Relaxed point defects in Al2GeO5 (Pnnm)

Each is one defect in a periodic cell, named by the atoms that it adds and removes. Nearby atoms may have rearranged, and its site needn't be the most stable one. Unless it was free, the lattice is the bulk crystal's, which may come from another functional.

One interstitial F atom (Al16FGe8O40, charge -1), loosely relaxed in r2SCAN:
65
Lattice="7.9334 0 5.664 -7.9334 0 5.664 0 -8.049 5.664" pbc="T T T"
O -0.597 -1.057 2.812
Al 2.901 -1.107 2.865
O 1.661 -1.12 4.214
O -2.266 -2.93 4.262
Al -0.038 -0.004 4.286
O -0.789 -4.787 5.346
Al -1.067 -2.92 5.639
O 0.507 -6.921 5.662
Al 0.987 -5.134 5.697
O -4.565 -2.946 5.688
O 3.367 -2.871 5.686
Ge -6.065 -1.997 5.737
Ge 1.846 -1.973 5.739
O -0.566 -1.127 5.679
O 0.698 -3.272 5.992
Al -0.027 -8.021 7.046
O -1.782 -6.948 7.07
O 2.173 -5.092 7.079
Al -4.006 -4.052 7.103
Al 3.915 -4.021 7.1
O -2.162 -3.142 7.053
O 5.764 -3.121 7.07
O -6.155 -0.906 7.121
O 1.807 -0.867 7.117
O -3.242 -0.801 8.241
O 4.683 -0.742 8.182
Ge -2.033 -2.031 8.422
Ge 5.85 -2.015 8.433
O 0.525 -6.957 8.508
Al -2.95 -6.929 8.483
O 4.433 -5.159 8.474
O -3.467 -5.146 8.493
O -4.571 -2.898 8.478
O 3.378 -2.876 8.494
O -0.537 -1.098 8.469
Al 2.91 -1.083 8.53
Ge -5.88 -5.997 8.589
Ge 2.054 -6.041 8.567
O -4.718 -7.281 8.82
O 3.177 -7.332 8.907
O 6.046 -7.175 9.83
O -1.871 -7.151 9.914
O 2.085 -4.908 9.93
Al 3.889 -4.014 9.867
Al -3.994 -3.944 9.872
O -2.233 -2.956 9.905
O 1.716 -1.077 9.91
Al -0.045 -0.026 9.946
O -5.831 -4.888 9.959
O -0.833 -4.866 11.124
Ge 5.961 -6.075 11.2
O 0.623 -6.958 11.292
Al 0.96 -5.165 11.343
O 4.477 -5.102 11.287
O -3.407 -4.928 11.275
Al -1.074 -2.989 11.311
O -0.575 -1.147 11.338
Ge -2.109 -6.138 11.361
O 0.704 -3.294 11.573
F -3.74 -7.119 12.155
Al 0.023 -7.981 12.721
O 2.182 -5.102 12.736
O -1.516 -6.905 12.855
Al -3.021 -6.994 13.952
O 0.591 -6.985 14.23

One interstitial F atom (Al16FGe8O40, charge +1), loosely relaxed in r2SCAN:
65
Lattice="7.9334 0 5.664 -7.9334 0 5.664 0 -8.049 5.664" pbc="T T T"
Al -0.019 -0.049 1.374
O -0.564 -1.142 2.824
O -3.133 -0.753 3.274
O 1.778 -0.925 4.134
Al -0.043 -0.046 4.191
O -2.082 -3.198 4.297
O 0.754 -3.243 5.421
Al 1.041 -5.132 5.649
O 3.402 -2.886 5.64
Ge 1.899 -1.94 5.553
O 0.54 -6.927 5.683
O -4.511 -2.976 5.654
Al -1.019 -2.942 5.719
O -0.545 -1.108 5.679
Ge -1.89 -6.077 5.753
O -0.726 -4.792 5.992
O -1.838 -7.198 7.119
O 2.151 -4.893 7.065
Al -3.962 -4.034 7.123
Al 3.96 -3.994 7.127
O -2.223 -2.961 7.08
O 5.717 -2.98 7.06
O -6.199 -1.089 7.099
F 1.866 -1.664 7.378
O 3.215 -7.303 8.194
O 0.539 -6.982 8.45
Ge 2.038 -6.031 8.416
Al -4.981 -1.117 8.445
Al -2.923 -6.961 8.534
Al 4.981 -6.95 8.541
O -3.441 -5.195 8.506
O 4.541 -5.177 8.485
O -4.506 -2.91 8.495
O -0.554 -1.104 8.527
O 3.585 -2.895 8.575
Ge -2.061 -2.066 8.585
Ge 5.87 -2.102 8.581
Al 3.072 -1.14 8.663
O -3.212 -0.766 8.781
O 6.178 -6.995 9.919
O -1.692 -6.949 9.91
O -5.724 -5.12 9.905
O 2.255 -5.093 9.899
Al -4.011 -4.059 9.874
Al 4.04 -4.102 9.907
O -2.136 -3.172 9.949
O 1.851 -0.893 9.923
O 0.748 -3.247 11.026
O 0.625 -6.896 11.172
Al 1.092 -5.02 11.278
Al -1.03 -2.919 11.348
Ge 1.944 -2.002 11.288
O -0.561 -1.139 11.315
Ge -1.964 -6.016 11.377
O -3.451 -5.09 11.353
O 4.537 -5.142 11.376
O -0.703 -4.829 11.596
O 1.489 -7.765 12.017
O 2.144 -4.961 12.721
Al -0.209 -8.032 12.79
O -1.848 -7.141 12.752
O 3.214 -7.383 13.91
Ge 2.03 -6.086 14.084
O 0.474 -6.935 14.184
Al -0.019 -8.02 15.634

One interstitial F atom (Al16FGe8O40, charge +3), loosely relaxed in r2SCAN:
65
Lattice="7.9334 0 5.664 -7.9334 0 5.664 0 -8.049 5.664" pbc="T T T"
Al -0.021 -0.045 1.406
O -0.542 -1.166 2.844
O -3.151 -0.768 3.261
Al -0.062 -0.061 4.192
O -2.123 -3.186 4.303
O 1.836 -0.862 4.26
O 0.714 -3.32 5.291
Ge 1.925 -2.113 5.47
Al 1.045 -5.177 5.628
O 3.431 -2.972 5.628
Ge -5.957 -1.953 5.636
O 0.561 -6.962 5.689
O -4.511 -2.96 5.656
Al -1.035 -2.987 5.716
O -0.465 -1.113 5.708
Ge -1.922 -6.09 5.769
O -0.727 -4.835 6.016
O 2.149 -4.903 7.044
O -1.825 -7.222 7.124
Al -3.959 -4.031 7.117
Al 3.964 -4.023 7.118
O -2.232 -2.971 7.083
O 5.708 -3.003 7.076
O -6.194 -1.065 7.128
F 1.854 -1.492 7.195
Al -0.288 -0.11 7.21
O 3.222 -7.273 8.238
Ge 2.024 -6.007 8.415
Al -2.924 -6.986 8.531
O 0.546 -6.987 8.472
O -3.429 -5.215 8.492
O 4.566 -5.17 8.497
O -4.483 -2.897 8.521
O 3.512 -2.9 8.531
Al -4.981 -1.077 8.491
Al 4.997 -6.953 8.554
Ge -2.108 -2.114 8.617
Ge 5.882 -2.098 8.578
O -0.569 -1.187 8.592
Al 3.051 -1.139 8.609
O -3.208 -0.765 8.826
O -1.683 -6.99 9.924
O 6.22 -7.008 9.923
O -5.698 -5.168 9.897
O 2.264 -5 9.863
Al -3.973 -4.13 9.884
Al 4.027 -4.075 9.904
O 1.84 -0.884 9.901
O -2.151 -3.228 9.971
Al -0.008 -0.02 9.992
O 0.724 -6.741 10.994
O 0.729 -3.162 11.034
Al 1.134 -4.879 11.26
Ge -1.934 -6.04 11.385
O -3.43 -5.147 11.371
O 4.517 -5.149 11.365
Al -1.057 -2.927 11.366
O -0.598 -1.135 11.353
O -0.664 -4.846 11.63
O 1.273 -7.351 12.08
O 2.152 -4.896 12.732
O -1.829 -7.167 12.766
O 3.203 -7.392 13.817
Ge 2.04 -6.079 14.054
O 0.487 -6.988 14.187

One interstitial F atom (Al16FGe8O40, atomic moments summing to 0.9 μB), loosely relaxed in r2SCAN:
65
Lattice="7.9334 0 5.664 -7.9334 0 5.664 0 -8.049 5.664" pbc="T T T"
Al -0.004 -0.015 1.371
O -0.53 -1.1 2.826
O -3.211 -0.775 2.968
O 1.757 -0.971 4.208
O -2.178 -3.09 4.263
O 0.543 -6.943 5.659
Al 1.01 -5.148 5.66
O -0.784 -4.824 5.663
O 0.737 -3.254 5.658
O -4.531 -2.944 5.66
Al -1.045 -2.932 5.66
O 3.412 -2.849 5.66
Ge 1.896 -1.954 5.66
O -0.587 -1.102 5.661
O -1.833 -7.122 7.083
O 2.162 -4.992 7.052
Al -3.999 -4.03 7.106
Al 3.948 -3.976 7.102
O -2.179 -3.088 7.057
O 5.736 -3.03 7.08
O -6.159 -0.977 7.093
O 1.758 -0.97 7.111
O -3.212 -0.774 8.351
Al -2.94 -6.956 8.505
O 0.548 -6.962 8.459
Al 4.993 -6.956 8.478
Ge -5.906 -5.994 8.491
Ge 2.027 -5.995 8.493
O -3.44 -5.147 8.508
O 4.492 -5.147 8.476
O -4.552 -2.888 8.491
O 3.381 -2.888 8.493
Ge -2.022 -2.037 8.46
Ge 5.912 -2.039 8.524
Al -5.007 -1.083 8.477
O -0.53 -1.099 8.494
Al 2.927 -1.084 8.507
O 3.203 -7.27 8.639
O -1.666 -6.993 9.801
Al -0.005 -8.026 9.924
O 6.101 -7.119 9.899
O -5.77 -4.992 9.932
O 2.124 -4.961 9.921
Al -3.986 -3.976 9.882
Al 3.934 -4.03 9.877
O -2.198 -3.027 9.905
O 1.774 -0.978 9.89
Al -0.004 -0.014 9.949
F -3.655 -7.405 11.327
O 0.635 -6.948 11.324
Ge -2.201 -6.23 11.324
Ge 5.958 -6.094 11.324
Al 0.964 -5.135 11.324
O 4.466 -5.133 11.324
O -3.416 -4.935 11.324
O -0.868 -4.915 11.322
O 0.704 -3.276 11.326
Al -1.084 -2.99 11.324
Ge 1.908 -1.992 11.323
O -0.572 -1.155 11.324
Al -0.005 -8.026 12.724
O 2.125 -4.96 12.728
O -1.664 -6.99 12.847
O 3.204 -7.271 14.009
O 0.549 -6.962 14.188

One interstitial F atom (Al16FGe8O40, charge +2, atomic moments summing to 0.9 μB), loosely relaxed in r2SCAN:
65
Lattice="7.9334 0 5.664 -7.9334 0 5.664 0 -8.049 5.664" pbc="T T T"
Al -0.028 -0.052 1.39
O -0.56 -1.169 2.843
O -3.153 -0.755 3.296
Al -0.069 -0.07 4.184
O -2.11 -3.19 4.308
O 1.848 -0.864 4.256
O 0.708 -3.324 5.256
Ge 1.923 -2.127 5.453
Al 1.028 -5.19 5.634
O 3.429 -2.983 5.63
O 0.549 -6.954 5.697
O -4.526 -2.97 5.651
Al -1.037 -2.982 5.724
O -0.457 -1.111 5.711
Ge -1.904 -6.079 5.779
O -0.727 -4.809 6.075
O 2.134 -4.892 7.042
O -1.836 -7.216 7.132
Al -3.967 -4.024 7.122
Al 3.974 -4.029 7.131
O 5.708 -2.986 7.065
O -2.245 -2.936 7.078
O -6.196 -1.099 7.132
F 1.851 -1.486 7.19
Al -0.289 -0.114 7.222
O 3.224 -7.289 8.203
Ge 2.039 -6.017 8.402
Al -2.927 -6.98 8.533
O 0.555 -7.001 8.471
O -3.438 -5.215 8.493
O 4.553 -5.169 8.486
O -4.468 -2.897 8.534
O 3.538 -2.885 8.529
Al -4.969 -1.085 8.477
Al 4.991 -6.941 8.564
Ge -2.128 -2.111 8.63
Ge 5.855 -2.103 8.583
O -0.58 -1.187 8.601
Al 3.055 -1.133 8.611
O -3.208 -0.752 8.846
O -1.677 -6.97 9.928
O 6.208 -6.966 9.925
O -5.702 -5.184 9.907
O 2.275 -5.042 9.866
Al -3.974 -4.128 9.878
Al 4.029 -4.084 9.894
O 1.852 -0.875 9.898
O -2.133 -3.237 9.977
Al -0.026 -0.003 10.007
O 0.729 -6.765 10.991
O 0.735 -3.178 10.977
Al 1.136 -4.883 11.246
Ge 1.958 -1.956 11.286
O -0.589 -1.135 11.348
Ge -1.928 -6.027 11.397
O -3.433 -5.148 11.368
O 4.528 -5.135 11.373
Al -1.034 -2.91 11.368
O -0.656 -4.843 11.651
O 1.296 -7.365 12.069
O 2.137 -4.898 12.729
O -1.835 -7.172 12.766
O 3.211 -7.39 13.796
Ge 2.042 -6.083 14.055
O 0.5 -7.005 14.182

One interstitial Ag atom (AgAl16Ge8O40, net moment 1 μB), relaxed in r2SCAN with the lattice free:
65
Lattice="-7.9474 0.0189 -5.6766 7.9473 -0.0199 -5.6764 0.0197 -8.0588 5.6757" pbc="T T T"
O -0.562 -1.078 -8.527
O -3.206 -0.772 -8.445
O 1.708 -1.022 -7.157
O -2.138 -3.052 -7.078
Al -0.012 -0.012 -7.05
O 0.579 -6.928 -5.668
Ge -1.929 -6.022 -5.664
Al 1.057 -5.101 -5.669
O -0.734 -4.781 -5.654
O 0.826 -3.198 -5.68
O 3.42 -3.069 -5.67
O -4.494 -2.914 -5.67
Al -0.978 -2.894 -5.667
Ge -5.971 -1.972 -5.673
Ge 2.049 -1.921 -5.67
O -0.622 -1.096 -5.669
Ag 4.532 -0.642 -5.664
Al 0.035 -8.055 -4.289
O -2.144 -3.041 -4.258
O 5.783 -3.039 -4.261
O -6.14 -0.973 -4.251
Al -0.012 -0.016 -4.286
O -1.803 -7.052 -4.246
O 2.181 -5.035 -4.245
Al 3.963 -4.082 -4.206
Al -3.955 -4.008 -4.21
O 1.701 -1.033 -4.178
O 3.213 -7.291 -2.83
O 0.545 -6.963 -2.834
Al 5.008 -6.954 -2.836
Al -2.939 -6.934 -2.82
Ge -5.919 -6.013 -2.849
Ge 2.029 -6.033 -2.819
O 4.555 -5.161 -2.823
O -3.392 -5.141 -2.837
O -4.529 -2.903 -2.825
O 3.419 -2.921 -2.835
Ge 5.921 -2.059 -2.816
Ge -2.024 -2.042 -2.834
Al -5.016 -1.102 -2.824
O -0.562 -1.077 -2.806
Al 2.932 -1.12 -2.839
O -3.206 -0.774 -2.849
Al -3.984 -4.065 -1.454
O 6.149 -7.062 -1.412
O -1.785 -7.05 -1.427
O -5.763 -5.025 -1.416
O 2.178 -5.024 -1.401
Al 3.994 -4.03 -1.45
O -2.158 -3.033 -1.396
O 1.813 -0.979 -1.41
O 0.582 -6.945 0.008
Ge -1.928 -6.077 0.013
O -3.419 -5.159 0.01
Al 1.038 -5.146 0.007
O 4.535 -5.105 0.01
O -0.756 -4.806 0.03
O 0.784 -3.238 -0.011
Al -1.009 -2.929 0.01
O -0.604 -1.103 0.008
O -1.792 -7.064 1.444
O 2.172 -5.012 1.417
O 3.212 -7.289 2.811
O 0.544 -6.962 2.847
Al 0.035 -8.051 4.305

One interstitial S atom (Al16Ge8O40S), relaxed in r2SCAN with the lattice free:
65
Lattice="-7.9707 0.0703 -5.6818 7.9707 -0.0703 -5.6818 0.0711 -8.0636 5.6818" pbc="T T T"
Al 0.062 -0.049 -9.925
O -0.521 -1.137 -8.486
O -2.236 -2.946 -7.103
O 1.841 -0.977 -7.099
O 0.549 -6.913 -5.69
Al 1.019 -5.088 -5.69
O -0.847 -4.814 -5.69
O 0.734 -3.237 -5.69
O 3.436 -2.964 -5.69
Al -1.08 -2.898 -5.69
O -4.538 -2.752 -5.69
Ge 1.961 -2.004 -5.69
O -0.58 -1.107 -5.69
O 2.168 -5 -4.279
O 5.803 -3.109 -4.275
O -2.236 -2.946 -4.278
O 1.841 -0.977 -4.282
Al 3.988 -4.055 -4.239
Al -4.021 -3.872 -4.204
O -6.199 -0.938 -4.247
O -1.477 -7.085 -4.09
O 3.297 -7.3 -3.073
O 4.752 -0.791 -3.055
Al -2.885 -6.895 -2.907
Ge 2.132 -6.032 -2.861
O -3.434 -5.081 -2.889
O 3.4 -2.894 -2.873
Ge 5.922 -2.058 -2.88
O -0.521 -1.137 -2.895
Al 2.954 -1.093 -2.861
O 0.69 -7.025 -2.798
Al 5.086 -6.966 -2.792
Ge -5.839 -5.962 -2.838
O 4.537 -5.151 -2.81
O -4.571 -2.824 -2.826
Ge -2.049 -1.988 -2.819
Al -5.017 -1.023 -2.838
O -4.673 -7.229 -2.625
O -3.219 -0.721 -2.644
O 6.494 -7.155 -1.609
Al -3.983 -3.984 -1.46
Al 3.95 -3.942 -1.494
O 1.771 -1.009 -1.452
Al 0.062 -0.049 -1.455
Al 0.065 -8.059 -1.376
O -1.81 -7.063 -1.439
O 2.163 -5.005 -1.439
O -5.803 -4.929 -1.42
O -2.168 -3.039 -1.424
O 0.607 -6.939 -0.008
S 4.125 -6.625 -0.008
Ge 6.362 -6.456 -0.008
Ge -1.982 -6.075 -0.008
O -3.444 -5.088 -0.008
Al 1.021 -5.149 -0.008
O 4.373 -4.953 -0.008
O -0.782 -4.826 -0.008
O 0.767 -3.27 -0.008
Al -1.03 -2.939 -0.008
Ge 1.909 -1.981 -0.008
O -0.546 -1.126 -0.008
Al 0.065 -8.059 1.359
O -1.81 -7.063 1.422
O 2.163 -5.005 1.422
O 0.69 -7.025 2.781

One interstitial Fe atom (Al16FeGe8O40, net moment 4 μB), relaxed in r2SCAN with the lattice free:
65
Lattice="-7.9875 -0.0501 -5.7036 7.9658 0.0014 -5.673 -0.0148 -8.0236 5.6532" pbc="T T T"
Al -0.096 -0.074 -9.92
O -0.606 -1.227 -8.491
O -3.273 -0.824 -8.388
O 1.837 -0.932 -7.103
O -2.207 -3.111 -7.04
O 0.613 -6.93 -5.678
Al 0.946 -5.042 -5.695
O 0.734 -3.21 -5.703
O -4.545 -2.895 -5.667
O 3.421 -2.94 -5.685
Ge 1.955 -1.971 -5.7
O -0.593 -1.105 -5.667
Ge -2.015 -6.037 -5.638
Al -1.089 -2.879 -5.628
O -0.823 -4.785 -5.492
O 2.314 -5.185 -4.531
O -1.913 -7.113 -4.267
O -6.239 -1.07 -4.262
O 1.78 -1.001 -4.252
Al -4.03 -3.998 -4.21
Al 3.964 -4.024 -4.195
O 5.714 -3 -4.226
O -2.245 -2.907 -4.218
O 3.253 -7.297 -3.45
O 0.42 -7.094 -2.876
Ge -5.998 -6.015 -2.879
Al -5.032 -1.083 -2.863
Al -3.019 -6.95 -2.831
Al 4.994 -6.898 -2.809
O -3.458 -5.134 -2.828
O 4.51 -5.141 -2.784
O -4.541 -2.865 -2.836
O 3.362 -2.908 -2.844
Ge 5.878 -2.058 -2.755
O -0.596 -1.057 -2.801
Al 2.923 -1.101 -2.831
Fe 1.848 -5.942 -2.686
Ge -2.095 -1.973 -2.743
O -3.261 -0.715 -2.413
Al -3.952 -3.995 -1.459
Al -0.061 -8.044 -1.423
O -1.858 -7.042 -1.431
O 6.207 -6.895 -1.409
O -5.869 -5.021 -1.45
Al 3.862 -4.044 -1.412
O -2.172 -3.073 -1.381
O 1.764 -0.976 -1.431
O 2.218 -4.869 -1.243
O 0.484 -6.883 -0.009
Ge -1.885 -6.074 0.015
O -3.395 -5.12 0.007
Al 1.017 -5.063 0.032
O 0.703 -3.184 0.016
Ge 1.924 -1.985 -0.006
O -0.636 -1.058 0.019
O 4.503 -5.053 0.077
O -0.789 -4.761 0.135
Al -1.079 -2.873 0.06
Ge -5.021 -6.904 0.408
Al -0.027 -8.034 1.373
O -1.859 -7.097 1.442
O 2.126 -4.905 1.458
O 3.172 -7.223 2.737
O 0.52 -6.929 2.825
Al -0.047 -7.985 4.295

One interstitial B atom (Al16BGe8O40), relaxed in r2SCAN with the lattice free:
65
Lattice="-7.9564 0.0684 -5.6332 7.9564 -0.0684 -5.6332 0.0696 -8.0565 5.6332" pbc="T T T"
Ge -1.999 -1.971 -8.397
O -0.515 -1.031 -8.408
O -3.144 -0.671 -8.275
O 1.904 -1.03 -7.055
O -2.1 -3.031 -7.022
Al 0.257 -0.062 -6.995
O 0.642 -6.944 -5.638
Al 1.103 -5.164 -5.638
O -0.706 -4.818 -5.638
O 0.851 -3.283 -5.638
O -4.528 -2.879 -5.638
Al -0.946 -2.941 -5.638
O 3.535 -2.934 -5.638
Ge 2.046 -2.049 -5.638
O -0.403 -1.134 -5.638
Ge -3.043 -0.074 -5.638
Al 0.072 -8.043 -4.263
O 2.264 -5.037 -4.251
O -2.1 -3.031 -4.254
Al 0.257 -0.062 -4.28
O -1.765 -7.014 -4.189
Al -3.97 -3.961 -4.205
Al 4.109 -4.029 -4.205
O 5.834 -3.015 -4.204
O 1.904 -1.03 -4.221
O -6.162 -0.95 -4.197
O -3.144 -0.671 -3
Al 5.071 -6.867 -2.881
Ge -1.999 -1.971 -2.879
Al -4.94 -1.033 -2.861
O -0.515 -1.031 -2.868
O 0.636 -6.958 -2.798
Al -2.885 -6.799 -2.761
Ge 2.122 -6.001 -2.807
Ge -5.834 -5.933 -2.835
O -3.385 -5.051 -2.85
O 4.571 -5.119 -2.792
O 3.498 -2.881 -2.826
O -4.458 -2.813 -2.817
Al 3.016 -1.101 -2.782
O 3.291 -7.277 -2.722
O 6.192 -7.082 -1.453
O -5.693 -4.968 -1.392
O 2.177 -4.973 -1.401
Al -3.848 -3.961 -1.438
Al 3.986 -4.03 -1.437
O -2.122 -2.947 -1.439
O 1.794 -1.018 -1.445
O -2.025 -6.771 -1.168
O 0.76 -6.97 -0.005
Ge 6.023 -6.102 -0.005
B -1.993 -5.769 -0.005
Al 0.977 -5.15 -0.005
O 4.551 -5.138 -0.005
O -3.214 -4.967 -0.005
O -0.852 -4.901 -0.005
O 0.748 -3.273 -0.005
Al -1.024 -2.95 -0.005
Ge 1.936 -2.002 -0.005
O -0.558 -1.11 -0.005
O -2.025 -6.771 1.159
O 2.177 -4.973 1.392
O 3.291 -7.277 2.713
O 0.636 -6.958 2.788
Al 0.072 -8.043 4.254
